Relaxed surfaces of KSrNi2H6 (Fm-3m)

Miller indices refer to the conventional cell with roughly a = 7.3 Å. A slab's termination, or an adsorbate's site, needn't be the most stable one. Unless it was free, the lattice is the bulk crystal's, which may come from another functional.

A (110) slab (24 H, 4 K, 8 Ni and 4 Sr atoms, net moment 1.1 μB), relaxed in r2SCAN with the first 16 atoms held:
40
Lattice="5.1636 0 0 0 7.3025 0 0 0 25.8873" pbc="T T F"
H 0 0 11.653
Sr 2.582 0 11.653
Ni 0 1.826 11.653
H 0 3.651 11.653
K 2.582 3.651 11.653
Ni 0 5.477 11.653
H 1.291 1.826 12.944
H 3.873 1.826 12.944
H 1.291 5.477 12.944
H 3.873 5.477 12.944
K 0 0 14.235
H 2.582 0 14.235
Ni 2.582 1.826 14.235
Sr 0 3.651 14.235
H 2.582 3.651 14.235
Ni 2.582 5.477 14.235
H 1.742 1.916 7.993
H 1.664 5.337 7.974
K 0.025 7.295 8.415
Sr 0.139 3.627 9.006
H 2.723 3.497 9.139
H 2.64 0.191 9.152
Ni 2.622 1.842 9.247
Ni 2.57 5.433 9.252
H 3.861 1.799 10.324
H 3.858 5.495 10.313
H 1.234 5.486 10.437
H 1.208 1.818 10.455
H 3.79 5.469 15.432
H 3.816 1.835 15.45
H 1.276 1.844 15.574
H 1.279 5.45 15.563
Ni 5.152 1.782 16.635
Ni 0.04 5.493 16.64
H 0.058 3.842 16.735
H 0.141 7.148 16.748
Sr 2.721 7.278 16.882
K 2.607 3.644 17.473
H 4.246 1.686 17.913
H 4.324 5.568 17.894

A (110) slab (24 H, 4 K, 8 Ni and 4 Sr atoms), relaxed in r2SCAN with the first 20 atoms held:
40
Lattice="5.1636 0 0 0 7.3025 0 0 0 24.5964" pbc="T T F"
H 1.291 1.826 10.362
H 3.873 1.826 10.362
H 1.291 5.477 10.362
H 3.873 5.477 10.362
H 0 0 11.653
Sr 2.582 0 11.653
Ni 0 1.826 11.653
H 0 3.651 11.653
K 2.582 3.651 11.653
Ni 0 5.477 11.653
H 1.291 1.826 12.944
H 3.873 1.826 12.944
H 1.291 5.477 12.944
H 3.873 5.477 12.944
K 0 0 14.235
H 2.582 0 14.235
Ni 2.582 1.826 14.235
Sr 0 3.651 14.235
H 2.582 3.651 14.235
Ni 2.582 5.477 14.235
H 1.557 1.946 8.096
H 3.606 1.946 8.096
H 1.557 5.356 8.096
H 3.607 5.356 8.096
K 0 0 8.348
Sr 0 3.651 8.968
H 2.582 0 9.185
Ni 2.582 1.858 9.22
H 2.582 3.651 9.211
Ni 2.582 5.445 9.22
H 1.369 1.839 15.519
H 3.795 1.839 15.519
H 1.369 5.463 15.519
H 3.795 5.463 15.519
Ni 0 1.817 16.533
Ni 0 5.485 16.533
Sr 2.582 0 16.791
H 0 3.654 16.764
H 0 7.301 16.849
K 2.582 3.65 17.345

A (221) slab (54 H, 9 K, 18 Ni and 9 Sr atoms, net moment 0.3 μB), relaxed in r2SCAN:
90
Lattice="5.1636 0 0 0 15.4909 0 0 0 26.5137" pbc="T T F"
H 1.638 1.567 7.719
H 2.687 3.367 7.842
H 4.096 8.934 7.978
K 2.568 11.149 7.961
Sr 0.056 3.531 8.143
H 0.008 10.712 8.46
Ni 2.61 4.739 8.605
Ni 2.574 2.037 8.835
K 0.025 15.346 8.918
H 1.282 5.6 9.036
H 3.921 5.617 9.057
Ni 5.073 9.333 9.093
H 2.652 0.58 9.218
H 1.483 13.194 9.204
H 3.593 13.258 9.213
Sr 2.561 7.711 9.509
H 5.139 7.801 9.583
H 3.799 2.253 9.864
H 1.194 2.266 10.045
H 1.108 9.737 10.031
Ni 0.015 5.954 10.22
Ni 2.544 13.59 10.239
H 3.701 9.857 10.333
H 0.022 4.183 10.757
Sr 5.148 11.89 10.781
H 2.567 11.756 10.908
Ni 0.003 2.502 11.114
K 2.587 4.24 11.094
H 3.777 14.114 11.147
H 1.344 14.15 11.245
H 1.272 6.414 11.406
H 3.851 6.447 11.485
Ni 2.609 10.251 11.472
H 0.061 0.827 11.631
Sr 2.629 0.887 11.87
H 2.606 8.675 12.002
K 0.019 8.589 12.114
H 4.201 2.82 12.303
Ni 0.036 14.616 12.288
Ni 2.602 6.939 12.597
H 1.486 10.672 12.572
H 4.032 10.772 12.852
H 1.562 3.005 13.007
H 0.063 12.843 13.186
K 2.631 12.981 13.234
Sr 0.028 5.07 13.305
H 4.185 15.036 13.411
H 2.629 4.852 13.477
H 1.433 7.267 13.713
Ni 0.032 11.204 13.927
H 3.963 7.35 13.976
H 1.552 15.268 14.046
Ni 2.526 3.403 14.179
K 5.097 1.719 14.384
Sr 2.576 9.464 14.601
H 5.156 9.499 14.646
H 2.534 1.786 14.715
H 1.299 11.695 15.122
Ni 2.49 0.19 15.237
H 3.756 3.824 15.236
Ni 5.099 7.749 15.21
H 3.692 11.732 15.24
H 1.134 3.878 15.342
K 2.514 6.051 15.574
Sr 5.092 13.935 15.601
H 2.521 14.148 15.628
H 5.093 6.072 15.771
Ni 2.479 12.222 16.169
H 3.649 0.5 16.314
H 1.106 8.083 16.332
Ni 5.096 4.341 16.448
H 1.083 0.591 16.464
H 3.72 8.121 16.559
H 5.078 2.51 17.038
Sr 2.492 2.624 17.238
H 2.562 9.833 17.17
H 1.399 12.621 17.187
H 3.537 12.568 17.186
Ni 5.039 0.95 17.445
K 5.111 10.499 17.414
H 3.87 4.738 17.62
Ni 2.507 8.383 17.601
H 1.209 4.759 17.666
H 5.156 15.037 18.009
Ni 2.545 5.617 18.059
Sr 5.156 6.914 18.317
K 2.538 14.571 18.539
H 4.12 1.288 18.622
H 2.634 7.085 18.634
H 1.564 8.878 18.697

A (211) slab (42 H, 7 K, 14 Ni and 7 Sr atoms), relaxed in r2SCAN:
70
Lattice="5.1636 0 0 0 12.6483 0 0 0 25.9943" pbc="T T F"
H 3.185 0.149 7.735
H 3.622 6.623 7.881
K 2.64 4.145 7.984
Sr 2.634 10.485 8.538
H 0.054 4.106 8.727
H 0.054 10.347 8.654
Ni 2.614 1.133 8.837
Ni 2.71 7.45 8.824
H 1.434 8.371 9.304
H 3.938 8.503 9.337
H 1.442 2.147 9.396
H 3.875 2.195 9.357
K 5.163 0.035 9.756
Sr 5.162 6.311 9.917
Ni 0.022 3.183 10.02
Ni 0.035 9.482 10.008
H 2.56 6.243 10.059
H 2.561 12.637 10.119
H 1.311 4.21 10.738
H 3.846 4.241 10.739
H 1.292 10.54 10.738
H 3.821 10.616 10.779
H 0.02 2.178 11.406
H 0.022 8.524 11.406
Ni 2.586 5.247 11.454
Ni 2.575 11.599 11.484
Sr 2.616 2.144 11.567
K 2.607 8.437 11.572
H 1.277 0.008 12.218
H 3.951 0.045 12.241
H 1.28 6.334 12.236
H 3.948 6.351 12.236
Ni 0.023 1.06 12.987
K 0.011 4.217 12.998
H 2.595 4.217 12.998
Ni 0.023 7.374 13.009
H 2.58 10.541 12.998
Sr 5.158 10.541 12.998
H 1.28 2.1 13.761
H 3.948 2.083 13.76
H 1.278 8.426 13.778
H 3.951 8.389 13.755
Sr 2.616 6.29 14.43
K 2.608 12.645 14.424
Ni 2.585 3.188 14.542
Ni 2.575 9.483 14.513
H 0.02 6.256 14.59
H 0.022 12.559 14.591
H 3.82 10.467 15.218
H 1.31 4.224 15.259
H 3.845 4.194 15.258
H 1.292 10.543 15.258
H 2.56 2.191 15.937
H 2.561 8.446 15.878
Ni 0.022 5.252 15.977
Ni 0.035 11.6 15.989
Sr 5.162 2.124 16.08
K 5.163 8.4 16.241
H 3.875 6.24 16.64
H 1.442 6.287 16.601
H 1.434 0.064 16.693
H 3.938 12.579 16.66
Ni 2.71 0.984 17.173
Ni 2.614 7.302 17.16
H 0.054 4.328 17.269
H 0.055 10.736 17.343
Sr 2.634 10.598 17.459
K 2.64 4.289 18.013
H 3.621 1.811 18.116
H 3.185 8.286 18.262

A (331) slab (42 H, 7 K, 14 Ni and 7 Sr atoms, net moment 1 μB), relaxed in r2SCAN with the first 30 atoms held:
70
Lattice="5.1636 0 0 2.5818 11.2539 0 0 0 27.7059" pbc="T T F"
Sr 2.582 0.592 11.549
H 5.164 0.592 11.549
H 3.873 6.219 11.549
H 6.455 6.219 11.549
Ni 2.582 10.069 11.968
H 1.291 2.665 12.387
H 3.873 2.665 12.387
H 2.582 8.292 12.387
K 5.164 8.292 12.387
Ni 2.582 6.515 12.806
H 2.582 4.738 13.225
Sr 5.164 4.738 13.225
H 3.873 10.365 13.225
H 6.455 10.365 13.225
Ni 2.582 2.962 13.644
H 2.582 1.185 14.062
K 5.164 1.185 14.062
H 3.873 6.812 14.062
H 6.455 6.812 14.062
Ni 5.164 10.662 14.481
H 1.291 3.258 14.9
H 3.873 3.258 14.9
Sr 2.582 8.885 14.9
H 5.164 8.885 14.9
Ni 5.164 7.108 15.319
K 2.582 5.331 15.738
H 5.164 5.331 15.738
H 3.873 10.958 15.738
H 6.455 10.958 15.738
Ni 5.164 3.554 16.157
H 2.589 3.27 7.673
Sr 5.173 3.56 8.131
Ni 2.594 4.703 8.4
H 4.199 9.082 8.375
K 2.57 11.151 8.558
H 2.573 0.518 8.943
Ni 2.582 2.099 8.889
H 1.296 5.572 9.036
H 3.898 5.57 9.034
Ni 5.103 9.328 9.624
Sr 2.616 7.663 9.756
H 1.205 2.136 9.895
H 3.966 2.14 9.892
H 5.211 7.623 9.887
Ni 5.182 5.903 10.269
H 6.385 9.739 10.613
H 5.172 4.148 10.712
H 3.781 9.802 10.764
K 2.588 4.159 10.889
Ni 5.166 2.376 11.115
H 5.153 1.797 16.542
Sr 2.574 1.758 16.623
H 3.848 7.437 16.627
H 6.521 7.438 16.64
Ni 0.005 0.017 16.908
H 1.181 3.809 17.328
H 2.595 9.633 17.263
H 3.831 3.841 17.487
Ni 2.609 7.655 17.713
K 5.178 9.585 17.939
H 1.122 0.34 17.971
H 4.064 0.344 17.974
H 2.632 5.655 18.243
Sr 5.22 5.882 18.363
Ni 2.596 4.114 18.516
H 3.605 7.794 18.836
H 6.786 7.808 18.841
H 2.677 2.663 19.007
K 5.233 2.158 19.474
H 1.693 4.435 19.697

A (331) slab (84 H, 14 K, 28 Ni and 14 Sr atoms, net moment 0.4 μB), relaxed in r2SCAN with the first 60 atoms held:
140
Lattice="10.3273 0 0 2.5818 11.2539 0 0 0 27.7059" pbc="T T F"
Ni 2.582 6.515 11.549
Ni 7.745 6.515 11.549
H 2.582 4.738 11.968
Sr 5.164 4.738 11.968
H 7.745 4.738 11.968
Sr 10.327 4.738 11.968
H 3.873 10.365 11.968
H 6.455 10.365 11.968
H 9.036 10.365 11.968
H 11.618 10.365 11.968
Ni 2.582 2.962 12.387
Ni 7.745 2.962 12.387
H 2.582 1.185 12.806
K 5.164 1.185 12.806
H 7.745 1.185 12.806
K 10.327 1.185 12.806
H 3.873 6.812 12.806
H 6.455 6.812 12.806
H 9.036 6.812 12.806
H 11.618 6.812 12.806
Ni 5.164 10.662 13.225
Ni 10.327 10.662 13.225
H 1.291 3.258 13.644
H 3.873 3.258 13.644
H 6.455 3.258 13.644
H 9.036 3.258 13.644
Sr 2.582 8.885 13.644
H 5.164 8.885 13.644
Sr 7.745 8.885 13.644
H 10.327 8.885 13.644
Ni 5.164 7.108 14.062
Ni 10.327 7.108 14.062
K 2.582 5.331 14.481
H 5.164 5.331 14.481
K 7.745 5.331 14.481
H 10.327 5.331 14.481
H 3.873 10.958 14.481
H 6.455 10.958 14.481
H 9.036 10.958 14.481
H 11.618 10.958 14.481
Ni 5.164 3.554 14.9
Ni 10.327 3.554 14.9
Sr 2.582 1.777 15.319
H 5.164 1.777 15.319
Sr 7.745 1.777 15.319
H 10.327 1.777 15.319
H 3.873 7.404 15.319
H 6.455 7.404 15.319
H 9.036 7.404 15.319
H 11.618 7.404 15.319
Ni 0 0 15.738
Ni 5.164 0 15.738
H 1.291 3.85 16.157
H 3.873 3.85 16.157
H 6.455 3.85 16.157
H 9.036 3.85 16.157
H 2.582 9.477 16.157
K 5.164 9.477 16.157
H 7.745 9.477 16.157
K 10.327 9.477 16.157
K 0.173 0.209 7.426
H 5.173 10.638 7.686
H 4.336 5.899 7.948
H 11.179 5.694 7.965
Ni 5.117 9.364 8.53
H 10.215 7.395 8.627
Sr 7.743 7.87 8.635
Sr 2.552 7.634 8.676
H 9.152 1.937 8.833
K 7.713 4.072 8.82
H 5.194 7.751 8.777
H 1.156 2.04 8.851
H 6.173 2.04 8.927
H 4.247 2.081 8.902
K 2.655 4.081 8.952
Ni 10.291 5.954 9.161
Ni 5.188 6.157 9.184
H 10.291 4.395 9.44
H 5.241 4.641 9.374
H 3.829 9.736 9.535
H 11.841 9.855 9.496
H 6.463 9.728 9.578
H 8.825 9.823 9.594
Ni 10.314 2.272 9.916
Ni 5.198 2.296 10.032
Sr 2.653 0.58 10.146
Sr 7.701 0.533 10.249
H 9.051 6.195 10.224
H 6.453 6.277 10.244
H 10.366 0.518 10.332
H 5.151 0.463 10.422
H 11.684 6.237 10.393
H 3.808 6.283 10.395
Ni 2.607 10.082 10.698
Ni 7.714 10.069 10.743
H 1.289 2.669 11.111
H 3.956 2.671 11.053
H 6.419 2.658 11.076
H 9.037 2.654 11.099
H 2.582 8.324 11.133
H 7.739 8.269 11.145
K 10.329 8.336 11.083
K 5.159 8.307 11.255
Ni 2.583 7.746 16.433
Ni 7.719 7.729 16.465
Sr 10.255 5.929 16.868
H 1.223 0.242 17.048
H 4.126 0.258 17.049
H 9.049 0.362 17.035
H 7.787 5.842 17.004
H 2.645 6.223 16.955
H 6.667 0.419 17.107
Ni 2.607 4.259 17.221
Sr 5.251 6.012 17.17
Ni 7.78 4.163 17.264
H 7.889 2.624 17.717
H 11.925 7.824 17.708
H 6.731 8.099 17.757
H 2.654 1.926 17.864
Ni 2.707 0.355 17.951
Ni 7.892 0.693 18.134
K 5.173 2.524 18.349
H 1.579 4.724 18.296
K 10.477 2.521 18.406
H 9.481 7.82 18.387
H 6.924 4.462 18.511
H 3.383 4.967 18.471
Ni 2.19 6.232 18.573
Sr 8.22 9.976 18.71
Sr 2.62 9.9 18.788
H 5.407 10.208 18.841
Ni 5.637 8.589 18.935
H 8.949 0.669 19.236
H 10.929 6.273 19.228
Ni 10.847 7.838 19.154
H 6.887 0.782 19.275
H 5.513 7.196 19.542
H 10.63 9.285 19.613
H 1.912 7.58 19.832
K 7.978 6.275 20
